Relaxed structures from a DFT study of interstitial W at the Frank partial of interstitial type in Si (Fd-3m)

They can include metastable forms and reference structures, such as a clean host or a free molecule. Learned potentials proposed many of the starting structures, and made any amorphous part.

The defect in the dipole's cell (Si624W, charge -1, net moment 1 μB), relaxed in r2SCAN:
625
Lattice="20.0514 -20.3168 -0.0005 20.2121 20.3168 -0.0013 0 0 15.3992" pbc="T T T"
Si 25.352 -12.416 0.015
Si 25.367 -10.079 0.046
Si 18.649 -9.758 0.019
Si 14.135 -9.123 0.01
Si 20.895 -9.024 0.034
Si 14.146 -6.74 0.044
Si 29.959 -4.326 0.046
Si 23.352 5.919 0.042
Si 18.808 9.02 0.03
Si 21.056 9.773 0.009
Si 14.333 12.395 0.02
Si 27.652 -9.563 0.086
Si 27.647 -7.19 0.089
Si 20.914 -6.677 0.068
Si 29.927 -6.68 0.067
Si 23.189 -6.011 0.08
Si 16.381 -5.882 0.063
Si 23.225 -3.643 0.113
Si 16.394 -3.506 0.11
Si 25.505 -2.97 0.118
Si 11.803 -2.799 0.118
Si 18.672 -2.733 0.113
Si 21.062 2.752 0.1
Si 23.343 3.531 0.085
Si 16.468 3.602 0.124
Si 16.51 5.977 0.087
Si 9.784 6.545 0.122
Si 18.791 6.668 0.063
Si 12.052 7.119 0.105
Si 12.049 9.494 0.084
Si 14.328 10.049 0.05
Si 25.385 -0.566 0.191
Si 18.725 -0.362 0.173
Si 27.641 0.01 0.237
Si 21 0.378 0.163
Si 14.179 2.89 0.156
Si 28.046 2.959 0.203
Si 9.76 4.152 0.17
Si 14.182 0.473 0.27
Si 11.916 -0.291 0.424
Si 8.28 -1.329 1.475
Si 5.991 -1.13 1.604
Si 33.61 -1.117 1.707
Si 5.933 1.129 1.661
Si 33.618 1.145 1.68
Si 22.051 18.354 1.746
Si 19.707 -19.145 1.776
Si 6.378 -4.75 1.845
Si 8.499 -3.62 1.844
Si 35.746 -1.927 1.774
Si 3.82 1.952 1.753
Si 37.771 1.986 1.772
Si 22.115 16.013 1.841
Si 19.899 19.161 1.773
Si 24.111 -16.068 1.878
Si 17.551 -15.988 1.86
Si 19.747 -15.205 1.87
Si 26.441 -13.266 1.941
Si 13.132 -13.094 1.887
Si 19.75 -12.874 1.906
Si 15.305 -12.168 1.903
Si 21.985 -12.156 1.922
Si 15.298 -9.821 1.933
Si 10.819 -9.521 1.898
Si 17.522 -8.992 1.949
Si 10.862 -7.154 1.891
Si 33.308 -4.727 1.905
Si 35.6 -4.238 1.879
W 29.025 1.027 1.91
Si 31.397 1.605 1.862
Si 26.711 3.81 1.947
Si 31.283 3.91 1.934
Si 6.357 4.728 1.901
Si 33.398 4.917 1.869
Si 26.706 6.191 1.924
Si 28.855 7.304 1.895
Si 22.208 9.035 1.936
Si 28.894 9.661 1.89
Si 24.434 9.902 1.915
Si 17.702 12.156 1.919
Si 24.432 12.259 1.885
Si 19.936 12.887 1.897
Si 26.613 13.244 1.868
Si 13.246 13.257 1.943
Si 19.921 15.219 1.862
Si 28.744 -10.468 2.017
Si 22.007 -9.823 1.957
Si 24.284 -9.211 1.974
Si 31.008 -7.547 2.014
Si 24.303 -6.853 2.002
Si 17.534 -6.635 1.985
Si 26.587 -6.254 2.02
Si 12.986 -6.003 1.972
Si 19.794 -5.875 1.998
Si 26.623 -3.855 2.043
Si 12.974 -3.575 2.034
Si 19.828 -3.511 2.032
Si 28.976 -3.502 2.038
Si 22.116 -2.791 2.042
Si 15.238 -2.726 2.042
Si 24.523 2.768 2.002
Si 19.91 3.529 2.026
Si 19.937 5.894 1.99
Si 13.12 6.192 2.035
Si 22.201 6.671 1.968
Si 15.399 6.821 2.009
Si 8.697 7.474 2.033
Si 15.417 9.185 1.977
Si 17.691 9.819 1.953
Si 10.965 10.402 2.013
Si 22.152 -0.406 2.093
Si 24.424 0.35 2.131
Si 17.585 0.425 2.107
Si 17.618 2.8 2.051
Si 10.796 3.149 2.131
Si 13.08 3.789 2.072
Si 15.316 -0.334 2.167
Si 10.87 0.715 2.427
Si 29.07 -1.269 2.598
Si 8.81 -0.063 3.338
Si 5.007 -1.917 3.552
Si 7.132 1.596 3.583
Si 34.611 1.964 3.613
Si 28.092 2.947 3.627
Si 20.727 -18.344 3.704
Si 32.453 -1.544 3.66
Si 2.848 -1.156 3.661
Si 36.779 -1.134 3.692
Si 30.823 0.19 3.674
Si 2.814 1.155 3.678
Si 36.764 1.183 3.692
Si 18.873 18.361 3.699
Si 20.821 -16.003 3.791
Si 23.04 -15.271 3.806
Si 16.478 -15.212 3.799
Si 23.075 -12.96 3.844
Si 16.439 -12.888 3.827
Si 18.65 -12.093 3.838
Si 11.981 -10.154 3.826
Si 7.574 -7.669 3.803
Si 9.711 -6.512 3.808
Si 5.17 -4.204 3.761
Si 9.725 -4.127 3.793
Si 32.236 -3.865 3.835
Si 7.443 3.876 3.823
Si 34.523 4.263 3.791
Si 29.999 4.409 3.8
Si 30.035 6.734 3.826
Si 32.167 7.823 3.811
Si 27.747 10.289 3.824
Si 21.05 12.115 3.825
Si 23.262 12.929 3.808
Si 16.609 12.961 3.841
Si 16.625 15.278 3.805
Si 23.215 15.25 3.771
Si 18.841 16.016 3.783
Si 25.355 -12.411 3.867
Si 25.372 -10.071 3.899
Si 18.654 -9.753 3.872
Si 27.658 -9.552 3.939
Si 14.138 -9.115 3.861
Si 20.901 -9.017 3.886
Si 14.148 -6.735 3.895
Si 20.926 -6.668 3.918
Si 23.203 -5.996 3.93
Si 16.383 -5.878 3.914
Si 23.36 3.527 3.927
Si 23.359 5.914 3.894
Si 16.511 5.978 3.937
Si 18.791 6.668 3.913
Si 25.581 6.827 3.882
Si 18.808 9.021 3.88
Si 25.59 9.213 3.855
Si 12.048 9.496 3.939
Si 21.057 9.773 3.859
Si 14.327 10.049 3.901
Si 14.333 12.396 3.869
Si 27.66 -7.175 3.95
Si 29.941 -6.66 3.98
Si 29.955 -4.299 4.03
Si 23.253 -3.626 3.956
Si 16.397 -3.503 3.96
Si 25.538 -2.934 3.975
Si 11.802 -2.799 3.969
Si 18.676 -2.731 3.962
Si 25.588 -0.536 4.035
Si 18.731 -0.361 4.022
Si 21.01 0.377 4.009
Si 21.074 2.751 3.951
Si 14.18 2.89 4.006
Si 16.469 3.602 3.974
Si 9.759 4.152 4.022
Si 9.783 6.545 3.973
Si 12.051 7.12 3.957
Si 27.931 -0.007 4.116
Si 14.181 0.473 4.119
Si 11.916 -0.291 4.274
Si 8.273 -1.329 5.327
Si 5.983 -1.13 5.457
Si 5.926 1.129 5.514
Si 33.676 1.179 5.549
Si 19.712 -19.144 5.628
Si 35.793 -1.934 5.627
Si 33.684 -1.088 5.583
Si 31.403 1.437 5.564
Si 3.812 1.952 5.607
Si 37.778 1.986 5.627
Si 22.047 18.354 5.595
Si 19.895 19.161 5.621
Si 24.109 -16.068 5.728
Si 17.561 -15.986 5.717
Si 19.755 -15.202 5.724
Si 13.093 -13.161 5.734
Si 10.86 -7.163 5.744
Si 6.375 -4.747 5.697
Si 35.611 -4.241 5.732
Si 8.496 -3.62 5.695
Si 26.872 3.52 5.699
Si 31.173 3.751 5.701
Si 33.31 4.83 5.713
Si 24.429 12.264 5.741
Si 19.936 12.886 5.747
Si 26.61 13.247 5.722
Si 19.921 15.219 5.711
Si 22.115 16.013 5.691
Si 26.442 -13.265 5.791
Si 19.757 -12.87 5.759
Si 15.276 -12.204 5.755
Si 21.991 -12.149 5.773
Si 15.283 -9.848 5.783
Si 22.015 -9.814 5.807
Si 10.815 -9.535 5.751
Si 24.291 -9.195 5.826
Si 17.511 -9.005 5.8
Si 17.529 -6.645 5.834
Si 12.983 -6.008 5.824
Si 19.792 -5.879 5.846
Si 33.32 -4.731 5.758
Si 24.565 2.728 5.823
Si 6.356 4.729 5.751
Si 19.939 5.894 5.839
Si 26.78 6.001 5.755
Si 22.203 6.667 5.817
Si 28.846 7.274 5.753
Si 22.208 9.033 5.786
Si 15.418 9.185 5.827
Si 28.889 9.642 5.755
Si 17.692 9.818 5.803
Si 24.43 9.909 5.773
Si 17.702 12.156 5.769
Si 13.252 13.254 5.796
Si 28.746 -10.465 5.869
Si 31.016 -7.556 5.89
Si 24.316 -6.832 5.853
Si 26.599 -6.221 5.873
Si 26.641 -3.812 5.897
Si 12.973 -3.578 5.884
Si 19.831 -3.515 5.88
Si 28.923 -3.188 5.949
Si 22.123 -2.795 5.883
Si 15.236 -2.728 5.892
Si 22.18 -0.416 5.921
Si 24.467 0.329 5.939
Si 17.62 2.8 5.899
Si 19.913 3.528 5.871
Si 13.081 3.788 5.922
Si 13.121 6.191 5.885
Si 15.401 6.821 5.86
Si 8.696 7.476 5.883
Si 10.968 10.396 5.875
Si 15.315 -0.336 6.015
Si 17.583 0.424 5.952
Si 10.798 3.148 5.98
Si 28.89 -0.756 6.225
Si 10.87 0.715 6.275
Si 8.811 -0.062 7.186
Si 4.996 -1.914 7.405
Si 30.835 0.098 7.352
Si 7.133 1.596 7.43
Si 32.509 -1.57 7.518
Si 2.835 -1.155 7.516
Si 2.805 1.157 7.534
Si 34.64 1.959 7.493
Si 20.715 -18.345 7.565
Si 20.823 -16.003 7.644
Si 16.461 -15.215 7.642
Si 5.167 -4.201 7.612
Si 9.723 -4.13 7.643
Si 36.796 -1.136 7.557
Si 36.786 1.18 7.556
Si 34.502 4.256 7.632
Si 23.212 15.253 7.624
Si 18.844 16.016 7.634
Si 18.885 18.36 7.557
Si 23.042 -15.27 7.657
Si 23.077 -12.957 7.695
Si 16.435 -12.892 7.675
Si 25.358 -12.406 7.717
Si 18.648 -12.093 7.686
Si 11.96 -10.204 7.675
Si 25.376 -10.065 7.748
Si 18.655 -9.753 7.72
Si 14.122 -9.145 7.71
Si 20.904 -9.011 7.735
Si 7.57 -7.674 7.655
Si 14.139 -6.755 7.744
Si 9.708 -6.516 7.658
Si 32.242 -3.87 7.682
Si 27.925 2.813 7.747
Si 7.443 3.876 7.671
Si 29.97 4.206 7.661
Si 23.368 5.899 7.734
Si 29.99 6.597 7.666
Si 25.611 6.758 7.69
Si 32.127 7.751 7.661
Si 18.809 9.02 7.731
Si 25.602 9.167 7.681
Si 21.058 9.77 7.71
Si 27.742 10.282 7.676
Si 21.049 12.114 7.676
Si 14.337 12.394 7.721
Si 23.259 12.931 7.661
Si 16.612 12.96 7.693
Si 16.631 15.276 7.658
Si 27.662 -9.542 7.787
Si 27.66 -7.162 7.796
Si 20.931 -6.66 7.767
Si 29.927 -6.596 7.81
Si 23.21 -5.978 7.779
Si 16.376 -5.89 7.762
Si 29.937 -4.202 7.841
Si 23.258 -3.602 7.809
Si 16.392 -3.511 7.807
Si 25.545 -2.897 7.826
Si 11.801 -2.801 7.819
Si 18.673 -2.736 7.807
Si 21.017 0.372 7.838
Si 21.086 2.747 7.787
Si 23.382 3.514 7.754
Si 16.472 3.601 7.823
Si 16.513 5.977 7.787
Si 9.784 6.544 7.822
Si 18.794 6.667 7.763
Si 12.053 7.114 7.809
Si 12.052 9.488 7.792
Si 14.329 10.048 7.751
Si 25.553 -0.472 7.92
Si 18.734 -0.364 7.86
Si 14.182 2.888 7.855
Si 9.759 4.151 7.87
Si 14.179 0.471 7.967
Si 11.915 -0.292 8.123
Si 27.824 0.284 8.054
Si 8.275 -1.329 9.173
Si 5.986 -1.129 9.303
Si 31.345 1.362 9.331
Si 5.93 1.13 9.362
Si 33.634 1.163 9.389
Si 19.697 -19.144 9.495
Si 6.373 -4.747 9.546
Si 8.495 -3.619 9.543
Si 35.802 -1.936 9.492
Si 33.694 -1.1 9.452
Si 3.816 1.953 9.455
Si 37.759 1.982 9.505
Si 22.111 16.02 9.541
Si 22.036 18.36 9.455
Si 19.88 19.162 9.49
Si 24.113 -16.068 9.577
Si 17.547 -15.99 9.563
Si 19.745 -15.205 9.571
Si 26.443 -13.265 9.639
Si 13.082 -13.183 9.584
Si 19.752 -12.873 9.607
Si 15.266 -12.216 9.601
Si 21.988 -12.151 9.621
Si 15.276 -9.859 9.632
Si 10.812 -9.55 9.598
Si 17.505 -9.012 9.647
Si 10.857 -7.173 9.591
Si 33.321 -4.733 9.608
Si 35.612 -4.242 9.582
Si 31.186 3.679 9.569
Si 6.359 4.729 9.599
Si 33.305 4.807 9.567
Si 26.741 6.04 9.646
Si 28.848 7.236 9.602
Si 22.213 9.024 9.633
Si 28.89 9.616 9.596
Si 24.443 9.878 9.609
Si 17.702 12.156 9.621
Si 24.435 12.244 9.581
Si 19.934 12.888 9.598
Si 26.608 13.246 9.57
Si 13.251 13.254 9.645
Si 19.921 15.221 9.564
Si 28.746 -10.464 9.714
Si 22.012 -9.816 9.656
Si 24.288 -9.196 9.673
Si 31.008 -7.536 9.713
Si 24.311 -6.833 9.701
Si 17.524 -6.651 9.683
Si 26.592 -6.222 9.72
Si 12.981 -6.017 9.671
Si 19.786 -5.883 9.694
Si 26.629 -3.814 9.743
Si 12.972 -3.583 9.732
Si 19.82 -3.52 9.729
Si 22.107 -2.795 9.735
Si 15.236 -2.731 9.74
Si 24.497 2.74 9.711
Si 17.627 2.798 9.746
Si 19.927 3.524 9.718
Si 26.758 3.594 9.684
Si 19.945 5.889 9.686
Si 13.123 6.184 9.733
Si 22.214 6.657 9.663
Si 15.4 6.82 9.709
Si 8.698 7.476 9.731
Si 15.419 9.185 9.678
Si 17.692 9.818 9.653
Si 10.965 10.408 9.711
Si 28.908 -3.179 9.79
Si 22.13 -0.417 9.778
Si 24.392 0.34 9.806
Si 17.585 0.422 9.794
Si 10.797 3.147 9.829
Si 13.082 3.784 9.77
Si 15.315 -0.338 9.86
Si 28.829 -0.731 10.063
Si 10.872 0.714 10.125
Si 8.812 -0.062 11.034
Si 30.785 0.097 11.198
Si 5.005 -1.913 11.251
Si 7.135 1.596 11.279
Si 20.727 -18.344 11.414
Si 32.471 -1.565 11.367
Si 2.846 -1.154 11.364
Si 36.759 -1.137 11.44
Si 2.815 1.156 11.383
Si 36.718 1.178 11.419
Si 34.548 1.941 11.368
Si 18.858 18.363 11.426
Si 20.823 -16.003 11.489
Si 23.041 -15.271 11.504
Si 16.456 -15.223 11.491
Si 23.076 -12.959 11.542
Si 16.427 -12.899 11.522
Si 18.641 -12.099 11.533
Si 11.959 -10.207 11.525
Si 9.708 -6.517 11.504
Si 5.167 -4.199 11.46
Si 9.724 -4.13 11.489
Si 32.237 -3.871 11.529
Si 7.444 3.876 11.521
Si 29.973 4.184 11.517
Si 34.496 4.244 11.488
Si 29.996 6.581 11.52
Si 32.127 7.747 11.511
Si 25.596 9.18 11.545
Si 27.746 10.275 11.519
Si 21.05 12.113 11.522
Si 27.784 12.639 11.496
Si 23.259 12.931 11.496
Si 16.61 12.962 11.545
Si 16.628 15.279 11.511
Si 23.213 15.252 11.465
Si 18.841 16.017 11.487
Si 25.356 -12.41 11.564
Si 25.372 -10.07 11.595
Si 18.649 -9.759 11.568
Si 27.658 -9.551 11.634
Si 14.12 -9.147 11.558
Si 20.897 -9.018 11.583
Si 27.651 -7.174 11.639
Si 14.138 -6.757 11.593
Si 20.921 -6.668 11.615
Si 29.921 -6.617 11.64
Si 23.198 -5.99 11.628
Si 16.374 -5.892 11.611
Si 27.911 2.809 11.638
Si 23.363 3.521 11.648
Si 23.36 5.906 11.601
Si 16.513 5.976 11.634
Si 18.793 6.665 11.608
Si 25.597 6.778 11.581
Si 18.809 9.018 11.577
Si 12.052 9.486 11.628
Si 21.057 9.769 11.553
Si 14.328 10.049 11.601
Si 14.334 12.396 11.572
Si 29.935 -4.232 11.66
Si 23.238 -3.614 11.658
Si 16.389 -3.513 11.658
Si 25.521 -2.918 11.671
Si 11.802 -2.801 11.667
Si 18.668 -2.738 11.659
Si 18.713 -0.365 11.714
Si 20.984 0.374 11.696
Si 21.072 2.748 11.656
Si 14.182 2.887 11.703
Si 16.472 3.6 11.669
Si 9.76 4.151 11.72
Si 9.784 6.544 11.671
Si 12.053 7.113 11.651
Si 25.484 -0.495 11.756
Si 14.184 0.47 11.816
Si 27.726 0.259 11.868
Si 11.918 -0.293 11.971
Si 8.279 -1.328 13.022
Si 5.99 -1.13 13.153
Si 5.935 1.13 13.212
Si 19.701 -19.146 13.332
Si 33.51 1.17 13.274
Si 31.192 1.337 13.291
Si 3.822 1.952 13.305
Si 37.762 1.982 13.334
Si 22.051 18.352 13.299
Si 19.899 19.16 13.332
Si 24.11 -16.067 13.427
Si 17.555 -15.991 13.407
Si 19.75 -15.206 13.417
Si 13.084 -13.176 13.435
Si 15.268 -12.213 13.449
Si 10.815 -9.54 13.446
Si 10.859 -7.166 13.438
Si 6.376 -4.746 13.391
Si 35.603 -4.234 13.431
Si 8.498 -3.619 13.391
Si 35.712 -1.919 13.365
Si 33.575 -1.093 13.352
Si 31.179 3.682 13.439
Si 6.357 4.728 13.449
Si 33.3 4.812 13.414
Si 28.895 9.624 13.441
Si 24.423 9.919 13.448
Si 24.426 12.271 13.424
Si 19.936 12.885 13.446
Si 26.61 13.249 13.413
Si 19.921 15.218 13.412
Si 22.115 16.011 13.39
Si 26.441 -13.267 13.489
Si 19.75 -12.876 13.454
Si 21.984 -12.158 13.469
Si 15.277 -9.856 13.481
Si 22.003 -9.826 13.504
Si 24.278 -9.214 13.522
Si 17.506 -9.012 13.496
Si 31.012 -7.567 13.54
Si 24.292 -6.857 13.549
Si 17.522 -6.651 13.532
Si 12.983 -6.011 13.52
Si 19.783 -5.886 13.544
Si 33.316 -4.727 13.459
Si 19.934 5.893 13.538
Si 26.759 6.036 13.516
Si 22.197 6.67 13.516
Si 28.86 7.248 13.453
Si 22.204 9.036 13.482
Si 15.418 9.184 13.526
Si 17.693 9.817 13.502
Si 10.967 10.388 13.55
Si 17.703 12.154 13.47
Si 13.246 13.257 13.496
Si 28.743 -10.469 13.563
Si 26.57 -6.26 13.567
Si 26.594 -3.865 13.58
Si 12.972 -3.58 13.582
Si 19.816 -3.523 13.58
Si 28.874 -3.277 13.591
Si 22.103 -2.802 13.589
Si 15.236 -2.729 13.591
Si 22.104 -0.421 13.627
Si 24.355 0.33 13.648
Si 24.526 2.732 13.588
Si 17.615 2.799 13.598
Si 19.905 3.528 13.573
Si 26.819 3.575 13.606
Si 13.082 3.787 13.62
Si 13.122 6.19 13.583
Si 15.401 6.819 13.557
Si 8.696 7.473 13.58
Si 15.314 -0.337 13.715
Si 17.582 0.423 13.654
Si 10.798 3.148 13.679
Si 28.728 -0.873 13.772
Si 10.874 0.715 13.974
Si 8.815 -0.063 14.885
Si 5.009 -1.917 15.101
Si 7.138 1.596 15.13
Si 32.275 -1.512 15.247
Si 2.85 -1.157 15.212
Si 30.431 0.091 15.176
Si 2.815 1.155 15.228
Si 36.739 1.181 15.248
Si 34.577 1.963 15.171
Si 20.727 -18.345 15.255
Si 20.82 -16.004 15.34
Si 16.471 -15.215 15.334
Si 7.573 -7.666 15.343
Si 5.171 -4.204 15.31
Si 9.725 -4.126 15.339
Si 36.779 -1.135 15.26
Si 34.513 4.263 15.326
Si 23.215 15.25 15.32
Si 18.84 16.016 15.334
Si 18.872 18.361 15.257
Si 23.038 -15.273 15.355
Si 23.072 -12.962 15.392
Si 16.434 -12.891 15.37
Si 18.645 -12.098 15.382
Si 11.977 -10.165 15.375
Si 9.71 -6.51 15.353
Si 32.233 -3.852 15.375
Si 7.444 3.877 15.371
Si 30.048 4.322 15.396
Si 30.045 6.675 15.376
Si 25.566 6.852 15.389
Si 32.161 7.806 15.363
Si 25.581 9.23 15.369
Si 27.745 10.293 15.36
Si 21.05 12.115 15.374
Si 23.261 12.929 15.355
Si 16.609 12.962 15.391
Si 16.624 15.279 15.356
